Relaxed structures: Pm-3n V3Si(100) on P-6m2 MoP(10-10)

1 cell of V3Si(100) on 2 of MoP(10-10), with [001] along [1-213]; the film is strained by −2.3% and −3.8% in the plane and +2.4% along its normal. The learned potential PET-MAD placed the film on the substrate, for up to three pairs of terminations. DFT then relaxed up to 6 Å on each side of the interface, with the rest of the substrate held and the rest of the film rigid, and the same atoms of each slab alone.

The interface (10 Mo, 10 P, 5 Si and 15 V atoms), relaxed in r2SCAN+rVV10:
40
Lattice="3.18 3.2292 0 -3.18 3.2292 0 0 0 38.4" pbc="T T F"
Mo -0.001 3.227 7.127
Mo -0.001 6.456 7.127
P -1.591 4.84 7.831
P 1.589 4.84 7.831
Mo -0.001 1.614 9.735
Mo -0.001 4.843 9.735
P -1.593 3.23 10.66
P 1.587 3.23 10.66
Mo 0 0 12.527
Mo 0 3.229 12.527
P -1.59 1.615 13.459
P 1.59 1.615 13.459
Mo -0.001 1.619 15.31
Mo -0.002 4.853 15.317
P -1.59 3.229 16.227
P 1.585 3.242 16.233
Mo -0.033 3.272 18.083
Mo 0.017 6.422 18.069
P 1.537 1.643 18.945
P -1.528 1.568 19.136
V -1.719 3.32 20.798
V -0.1 4.953 20.794
Si 0.653 2.557 20.989
V 2.272 4.143 21.852
Si 0.679 5.752 23.15
V 1.453 1.72 23.188
V -0.092 3.321 23.227
V 2.272 4.136 24.337
V -1.733 3.317 25.549
Si 0.679 2.523 25.566
V -0.091 4.959 25.553
V 2.259 4.147 26.753
V 1.45 1.733 27.939
V -0.109 3.333 27.941
Si 0.67 5.763 27.927
V 2.259 4.146 29.209
Si 0.669 2.532 30.305
V -1.769 3.29 30.297
V -0.073 5.002 30.285
V 2.256 4.149 31.439

The strained slab of Pm-3n V3Si(100) alone (5 Si and 15 V atoms), relaxed in r2SCAN+rVV10:
20
Lattice="3.18 3.2292 0 -3.18 3.2292 0 0 0 24" pbc="T T F"
Si 0.659 2.536 6.652
V -1.774 3.297 6.729
V -0.087 5.005 6.729
V 2.249 4.151 7.675
V 1.434 1.737 8.999
V -0.115 3.336 8.999
Si 0.659 5.766 9.043
V 2.249 4.151 10.194
Si 0.659 2.537 11.374
V -1.752 3.334 11.374
V -0.11 4.969 11.374
V 2.248 4.152 12.577
V 1.439 1.737 13.763
V -0.12 3.337 13.765
Si 0.66 5.767 13.751
V 2.249 4.151 15.033
Si 0.658 2.537 16.129
V -1.78 3.294 16.12
V -0.084 5.006 16.109
V 2.245 4.153 17.263

The interface (10 Mo, 10 P, 5 Si and 15 V atoms), relaxed in r2SCAN+rVV10:
40
Lattice="3.18 3.2292 0 -3.18 3.2292 0 0 0 38.4" pbc="T T F"
Mo -0.001 3.227 7.261
Mo -0.001 6.456 7.261
P -1.591 4.84 7.965
P 1.589 4.84 7.965
Mo -0.001 1.614 9.869
Mo -0.001 4.843 9.869
P -1.593 3.23 10.794
P 1.587 3.23 10.794
Mo 0 0 12.661
Mo 0 3.229 12.661
P -1.59 1.615 13.593
P 1.59 1.615 13.593
Mo -0.001 1.606 15.449
Mo 0 4.852 15.45
P -1.558 3.235 16.376
P 1.557 3.224 16.376
Mo 3.179 3.229 18.125
Mo -0.001 3.228 18.259
P 1.59 4.842 19.27
P 1.585 1.611 19.462
V 0.002 6.447 20.592
V 0.811 2.405 21.779
V -0.811 4.034 21.779
Si 1.59 4.833 21.848
V 0 6.448 22.955
V -0.824 2.393 24.177
V 0.824 4.045 24.177
Si -1.59 4.834 24.172
V -0.001 6.448 25.369
V 0.816 2.401 26.572
V -0.816 4.037 26.571
Si 1.591 4.835 26.572
V 0 6.447 27.77
V -0.807 2.412 28.93
V 0.805 4.026 28.925
Si -1.591 4.832 28.901
V -0.001 6.45 30.2
V 0.88 2.32 31.223
V -0.887 4.112 31.225
Si 1.586 4.834 31.242

The strained slab of Pm-3n V3Si(100) alone (5 Si and 15 V atoms), relaxed in r2SCAN+rVV10:
20
Lattice="3.18 3.2292 0 -3.18 3.2292 0 0 0 24" pbc="T T F"
V -0.002 6.449 6.684
Si 1.588 4.834 7.823
V 0.835 2.377 7.87
V -0.836 4.06 7.877
V -0.002 6.449 8.92
V -0.824 2.389 10.192
V 0.821 4.049 10.192
Si -1.592 4.834 10.224
V -0.002 6.448 11.401
V 0.815 2.401 12.595
V -0.817 4.038 12.594
Si 1.59 4.835 12.595
V -0.001 6.447 13.793
V 0.804 4.027 14.948
Si -1.592 4.833 14.925
V -0.808 2.412 14.954
V -0.002 6.45 16.224
V 0.879 2.321 17.246
V -0.888 4.112 17.248
Si 1.585 4.834 17.265
